Relaxed structures from a DFT study of these cases, among others:
- a bilayer of WSSe (S-W-Se from the bottom) in AbA BcB stacking; sites lettered from the bottom, anions in capitals
- a bilayer of WSSe (S-W-Se from the bottom) in AbA CaC stacking; sites lettered from the bottom, anions in capitals
- a bilayer of WSSe (S-W-Se from the bottom) midway between AbA BcB and AbA CaC stacking; sites lettered from the bottom, anions in capitals
- a bilayer of WSSe (S-W-Se from the bottom) in AbA AbA stacking; sites lettered from the bottom, anions in capitals
- a bilayer of WSSe (S-W-Se from the bottom) sliding from AbA BcB to AbA CaC stacking; sites lettered from the bottom, anions in capitals
- a bilayer of WSSe (S-W-Se from the bottom) with its upper layer shifted 1/6 of the cell's long diagonal from AbA AbA stacking; sites lettered from the bottom, anions in capitals
- a bilayer of WSSe (S-W-Se from the bottom) with its upper layer shifted 5/12 of the cell's long diagonal from AbA AbA stacking; sites lettered from the bottom, anions in capitals
- a bilayer of WSSe (S-W-Se from the bottom) with its upper layer shifted 7/12 of the cell's long diagonal from AbA AbA stacking; sites lettered from the bottom, anions in capitals

They can include metastable forms, forms that only their symmetry keeps from distorting, and reference structures, such as a clean host or a free molecule. Many lattices were held, and may come from another functional.

A free-standing sheet (2 S, 2 Se and 2 W atoms), relaxed in r2SCAN+rVV10:
6
Lattice="2.803 -1.6183 0 2.803 1.6183 0 0 0 24" pbc="T T F"
S 0 0 6.872
W 1.869 0 8.404
Se 0 0 10.105
S 0 0 13.895
W 1.869 0 15.428
Se 0 0 17.128

A free-standing sheet (2 S, 2 Se and 2 W atoms), relaxed in r2SCAN+rVV10 with the layers' lateral shift held:
6
Lattice="2.803 -1.6183 0 2.803 1.6183 0 0 0 24" pbc="T T F"
S 0.002 0 6.996
W 1.869 0 8.528
Se 5.603 0 10.229
S 0.937 0 13.772
W 2.803 0 15.304
Se 0.932 0 17.004

A free-standing sheet (2 S, 2 Se and 2 W atoms), relaxed in r2SCAN+rVV10:
6
Lattice="2.803 -1.6183 0 2.803 1.6183 0 0 0 24" pbc="T T F"
S 0 0 7.173
W 1.869 0 8.705
Se 0 0 10.406
S 1.869 0 13.595
W 3.737 0 15.126
Se 1.869 0 16.827

A free-standing sheet (2 S, 2 Se and 2 W atoms), relaxed in r2SCAN+rVV10 with the layers' lateral shift held:
6
Lattice="2.803 -1.6183 0 2.803 1.6183 0 0 0 24" pbc="T T F"
S 5.605 0 7.14
W 1.869 0 8.672
Se 0.001 0 10.373
S 2.335 0 13.627
W 4.205 0 15.159
Se 2.337 0 16.86

A free-standing sheet (2 S, 2 Se and 2 W atoms), relaxed in r2SCAN+rVV10 with the layers' lateral shift held:
6
Lattice="2.803 -1.6183 0 2.803 1.6183 0 0 0 24" pbc="T T F"
S 0 0 7.112
W 1.869 0 8.644
Se 0 0 10.345
S 2.803 0 13.656
W 4.672 0 15.188
Se 2.803 0 16.888

A free-standing sheet (2 S, 2 Se and 2 W atoms), relaxed in r2SCAN+rVV10 with the layers' lateral shift held:
6
Lattice="2.803 -1.6183 0 2.803 1.6183 0 0 0 24" pbc="T T F"
S 0.001 0 7.127
W 1.869 0 8.659
Se 5.605 0 10.36
S 3.271 0 13.64
W 5.139 0 15.172
Se 3.269 0 16.873

A free-standing sheet (2 S, 2 Se and 2 W atoms), relaxed in r2SCAN+rVV10:
6
Lattice="2.803 -1.6183 0 2.803 1.6183 0 0 0 24" pbc="T T F"
S 0 0 7.151
W 1.869 0 8.683
Se 0 0 10.384
S 3.737 0 13.616
W 0 0 15.148
Se 3.737 0 16.849

A free-standing sheet (2 S, 2 Se and 2 W atoms), relaxed in r2SCAN+rVV10 with the layers' lateral shift held:
6
Lattice="2.803 -1.6183 0 2.803 1.6183 0 0 0 24" pbc="T T F"
S 5.604 0 6.993
W 1.868 0 8.525
Se 0.003 0 10.226
S 4.669 0 13.774
W 0.935 0 15.307
Se 4.674 0 17.007

A free-standing sheet (2 S, 2 Se and 2 W atoms), relaxed in rev-vdW-DF2:
6
Lattice="2.8004 -1.6168 0 2.8004 1.6168 0 0 0 24" pbc="T T F"
S 0 0 6.878
W 1.867 0 8.422
Se 0 0 10.144
S 0 0 13.856
W 1.867 0 15.402
Se 0 0 17.122

A free-standing sheet (2 S, 2 Se and 2 W atoms), relaxed in rev-vdW-DF2 with the layers' lateral shift held:
6
Lattice="2.8004 -1.6168 0 2.8004 1.6168 0 0 0 24" pbc="T T F"
S 0.003 0 6.999
W 1.867 0 8.544
Se 5.598 0 10.265
S 0.936 0 13.735
W 2.8 0 15.281
Se 0.931 0 17.001

A free-standing sheet (2 S, 2 Se and 2 W atoms), relaxed in rev-vdW-DF2:
6
Lattice="2.8004 -1.6168 0 2.8004 1.6168 0 0 0 24" pbc="T T F"
S 0 0 7.189
W 1.867 0 8.733
Se 0 0 10.455
S 1.867 0 13.546
W 3.734 0 15.091
Se 1.867 0 16.811

A free-standing sheet (2 S, 2 Se and 2 W atoms), relaxed in rev-vdW-DF2 with the layers' lateral shift held:
6
Lattice="2.8004 -1.6168 0 2.8004 1.6168 0 0 0 24" pbc="T T F"
S 5.599 0 7.152
W 1.867 0 8.696
Se 0.002 0 10.418
S 2.332 0 13.582
W 4.201 0 15.128
Se 2.335 0 16.848

A free-standing sheet (2 S, 2 Se and 2 W atoms), relaxed in rev-vdW-DF2 with the layers' lateral shift held:
6
Lattice="2.8004 -1.6168 0 2.8004 1.6168 0 0 0 24" pbc="T T F"
S 0 0 7.119
W 1.867 0 8.664
Se 0 0 10.385
S 2.801 0 13.615
W 4.667 0 15.161
Se 2.8 0 16.881

A free-standing sheet (2 S, 2 Se and 2 W atoms), relaxed in rev-vdW-DF2 with the layers' lateral shift held:
6
Lattice="2.8004 -1.6168 0 2.8004 1.6168 0 0 0 24" pbc="T T F"
S 0.001 0 7.135
W 1.867 0 8.68
Se 5.6 0 10.401
S 3.269 0 13.599
W 5.134 0 15.145
Se 3.266 0 16.865

A free-standing sheet (2 S, 2 Se and 2 W atoms), relaxed in rev-vdW-DF2:
6
Lattice="2.8004 -1.6168 0 2.8004 1.6168 0 0 0 24" pbc="T T F"
S 0 0 7.164
W 1.867 0 8.709
Se 0 0 10.43
S 3.734 0 13.569
W 0 0 15.116
Se 3.734 0 16.836

A free-standing sheet (2 S, 2 Se and 2 W atoms), relaxed in rev-vdW-DF2 with the layers' lateral shift held:
6
Lattice="2.8004 -1.6168 0 2.8004 1.6168 0 0 0 24" pbc="T T F"
S 5.598 0 6.995
W 1.867 0 8.54
Se 0.003 0 10.261
S 4.664 0 13.739
W 0.934 0 15.285
Se 4.67 0 17.005

A free-standing sheet (2 S, 2 Se and 2 W atoms), relaxed in optB86b-vdW:
6
Lattice="2.7986 -1.6158 0 2.7986 1.6158 0 0 0 24" pbc="T T F"
S 0 0 6.874
W 1.866 0 8.419
Se 0 0 10.141
S 0 0 13.859
W 1.866 0 15.406
Se 0 0 17.126

A free-standing sheet (2 S, 2 Se and 2 W atoms), relaxed in optB86b-vdW with the layers' lateral shift held:
6
Lattice="2.7986 -1.6158 0 2.7986 1.6158 0 0 0 24" pbc="T T F"
S 0.003 0 6.991
W 1.866 0 8.537
Se 5.594 0 10.259
S 0.936 0 13.741
W 2.798 0 15.288
Se 0.93 0 17.008

A free-standing sheet (2 S, 2 Se and 2 W atoms), relaxed in optB86b-vdW:
6
Lattice="2.7986 -1.6158 0 2.7986 1.6158 0 0 0 24" pbc="T T F"
S 0 0 7.179
W 1.866 0 8.725
Se 0 0 10.447
S 1.866 0 13.554
W 3.731 0 15.1
Se 1.866 0 16.821

A free-standing sheet (2 S, 2 Se and 2 W atoms), relaxed in optB86b-vdW with the layers' lateral shift held:
6
Lattice="2.7986 -1.6158 0 2.7986 1.6158 0 0 0 24" pbc="T T F"
S 5.596 0 7.142
W 1.866 0 8.688
Se 0.002 0 10.41
S 2.331 0 13.591
W 4.198 0 15.137
Se 2.333 0 16.858

A free-standing sheet (2 S, 2 Se and 2 W atoms), relaxed in optB86b-vdW with the layers' lateral shift held:
6
Lattice="2.7986 -1.6158 0 2.7986 1.6158 0 0 0 24" pbc="T T F"
S 0 0 7.11
W 1.866 0 8.656
Se 0 0 10.378
S 2.799 0 13.622
W 4.664 0 15.169
Se 2.798 0 16.89

A free-standing sheet (2 S, 2 Se and 2 W atoms), relaxed in optB86b-vdW with the layers' lateral shift held:
6
Lattice="2.7986 -1.6158 0 2.7986 1.6158 0 0 0 24" pbc="T T F"
S 0.001 0 7.126
W 1.866 0 8.672
Se 5.596 0 10.393
S 3.266 0 13.606
W 5.131 0 15.154
Se 3.264 0 16.874

A free-standing sheet (2 S, 2 Se and 2 W atoms), relaxed in optB86b-vdW:
6
Lattice="2.7986 -1.6158 0 2.7986 1.6158 0 0 0 24" pbc="T T F"
S 0 0 7.153
W 1.866 0 8.699
Se 0 0 10.42
S 3.731 0 13.579
W 0 0 15.127
Se 3.731 0 16.847

A free-standing sheet (2 S, 2 Se and 2 W atoms), relaxed in optB86b-vdW with the layers' lateral shift held:
6
Lattice="2.7986 -1.6158 0 2.7986 1.6158 0 0 0 24" pbc="T T F"
S 5.595 0 6.988
W 1.865 0 8.533
Se 0.003 0 10.255
S 4.662 0 13.745
W 0.933 0 15.292
Se 4.667 0 17.012

A free-standing sheet (2 S, 2 Se and 2 W atoms), relaxed in LDA:
6
Lattice="2.7634 -1.5954 0 2.7634 1.5954 0 0 0 24" pbc="T T F"
S 0 0 6.898
W 1.842 0 8.429
Se 0 0 10.135
S 0 0 13.866
W 1.842 0 15.397
Se 0 0 17.102

A free-standing sheet (2 S, 2 Se and 2 W atoms), relaxed in LDA with the layers' lateral shift held:
6
Lattice="2.7634 -1.5954 0 2.7634 1.5954 0 0 0 24" pbc="T T F"
S 0.002 0 7.041
W 1.843 0 8.571
Se 5.524 0 10.277
S 0.923 0 13.723
W 2.763 0 15.255
Se 0.919 0 16.959

A free-standing sheet (2 S, 2 Se and 2 W atoms), relaxed in LDA:
6
Lattice="2.7634 -1.5954 0 2.7634 1.5954 0 0 0 24" pbc="T T F"
S 0 0 7.277
W 1.842 0 8.808
Se 0 0 10.514
S 1.842 0 13.486
W 3.685 0 15.018
Se 1.842 0 16.723

A free-standing sheet (2 S, 2 Se and 2 W atoms), relaxed in LDA with the layers' lateral shift held:
6
Lattice="2.7634 -1.5954 0 2.7634 1.5954 0 0 0 24" pbc="T T F"
S 5.525 0 7.231
W 1.842 0 8.761
Se 0.002 0 10.468
S 2.302 0 13.532
W 4.145 0 15.065
Se 2.304 0 16.769

A free-standing sheet (2 S, 2 Se and 2 W atoms), relaxed in LDA with the layers' lateral shift held:
6
Lattice="2.7634 -1.5954 0 2.7634 1.5954 0 0 0 24" pbc="T T F"
S 5.526 0 7.189
W 1.842 0 8.72
Se 0.001 0 10.426
S 2.764 0 13.574
W 4.606 0 15.107
Se 2.763 0 16.811

A free-standing sheet (2 S, 2 Se and 2 W atoms), relaxed in LDA with the layers' lateral shift held:
6
Lattice="2.7634 -1.5954 0 2.7634 1.5954 0 0 0 24" pbc="T T F"
S 0.001 0 7.21
W 1.842 0 8.741
Se 5.526 0 10.446
S 3.225 0 13.554
W 5.066 0 15.086
Se 3.223 0 16.79

A free-standing sheet (2 S, 2 Se and 2 W atoms), relaxed in LDA:
6
Lattice="2.7634 -1.5954 0 2.7634 1.5954 0 0 0 24" pbc="T T F"
S 0 0 7.243
W 1.842 0 8.774
Se 0 0 10.479
S 3.685 0 13.52
W 0 0 15.054
Se 3.685 0 16.757

A free-standing sheet (2 S, 2 Se and 2 W atoms), relaxed in LDA with the layers' lateral shift held:
6
Lattice="2.7634 -1.5954 0 2.7634 1.5954 0 0 0 24" pbc="T T F"
S 5.525 0 7.036
W 1.842 0 8.566
Se 0.002 0 10.272
S 4.603 0 13.728
W 0.921 0 15.26
Se 4.608 0 16.964

A free-standing sheet (2 S, 2 Se and 2 W atoms), relaxed in r2SCAN+rVV10 with the layers' lateral shift held:
6
Lattice="2.803 -1.6183 0 2.803 1.6183 0 0 0 24" pbc="T T F"
S 2.803 1.616 7.059
W 1.869 0 8.591
Se 2.803 -1.615 10.292
S 2.803 0.402 13.708
W 4.672 0.405 15.24
Se 2.803 0.407 16.941
